Relaxed crystal structures

Cu3SiTe3 (P-31m), relaxed in r2SCAN:
{"group": "P-31m", "cell": {"a": 7.295, "c": 7.145}, "sites": [["Si", "2e", 0, 0, 0.1667], ["Te", "6k", 0.3554, 0, 0.2417], ["Cu", "6k", 0.2769, 0, 0.6111]]}

Te2S (C2), relaxed in r2SCAN:
{"group": "C2", "cell": {"a": 7.557, "b": 4.732, "c": 5.385, "beta": 91.97}, "sites": [["S", "2a", 0, 0, 0], ["Te", "4c", 0.1295, 0.6789, 0.3205]]}

Te8S (C2), relaxed in r2SCAN:
{"group": "C2", "cell": {"a": 7.881, "b": 4.673, "c": 17.18, "beta": 90.5}, "sites": [["S", "2a", 0, 0.202, 0], ["Te", "4c", 0.1273, 0.8868, 0.0992], ["Te", "4c", 0.8737, 0.8917, 0.2129], ["Te", "4c", 0.0011, 0.272, 0.3281], ["Te", "4c", 0.1283, 0.8948, 0.4429]]}

ZnTe2 (Pa-3), relaxed in r2SCAN:
{"group": "Pa-3", "cell": {"a": 6.88}, "sites": [["Zn", "4a", 0, 0, 0], ["Te", "8c", 0.3843, 0.3843, 0.3843]]}

Te8S (C2), relaxed in r2SCAN:
{"group": "I2", "cell": {"a": 9.878, "b": 4.715, "c": 17.098, "beta": 126.1}, "sites": [["S", "2a", 0, 0.202, 0], ["Te", "4c", 0.1249, 0.9017, 0.145], ["Te", "4c", 0.8704, 0.8998, 0.1728], ["Te", "4c", -0.0113, 0.2855, 0.3265], ["Te", "4c", 0.1205, 0.9023, 0.4821]]}

Te9S (P3121), relaxed in r2SCAN:
{"group": "P3_121", "cell": {"a": 4.615, "c": 57.437}, "sites": [["S", "3a", 0.1798, 0, "1/3"], ["Te", "6c", 0.9901, 0.2532, 0.3629], ["Te", "6c", 0.7452, 0.7514, 0.397], ["Te", "6c", 0.2547, 0.0038, 0.4314], ["Te", "6c", 0.0013, 0.2563, 0.4657], ["Te", "3b", 0.2516, 0, "5/6"]]}

Te8S (C2), relaxed in r2SCAN:
{"group": "C2", "cell": {"a": 7.828, "b": 14.212, "c": 5.738, "beta": 91.34}, "sites": [["S", "2a", 0, 0.057, 0], ["Te", "4c", 0.1261, 0.9582, 0.3189], ["Te", "2a", 0, 0.4324, 0], ["Te", "4c", 0.1286, 0.3039, 0.3322], ["Te", "2a", 0, 0.758, 0], ["Te", "4c", 0.1301, 0.6312, 0.3391]]}

Te8S (C2), relaxed in r2SCAN:
{"group": "C2", "cell": {"a": 8.037, "b": 4.599, "c": 34.383, "beta": 90.21}, "sites": [["S", "4c", 0.906, 0.909, 0.0202], ["Te", "4c", -0.0058, 0.2579, 0.0709], ["Te", "4c", 0.1181, 0.8782, 0.1278], ["Te", "4c", 0.8658, 0.876, 0.1851], ["Te", "4c", -0.0063, 0.2564, 0.2424], ["Te", "4c", 0.1214, 0.8744, 0.2996], ["Te", "4c", 0.87, 0.8743, 0.3568], ["Te", "4c", -0.0021, 0.2558, 0.4141], ["Te", "4c", 0.1257, 0.8742, 0.4714]]}
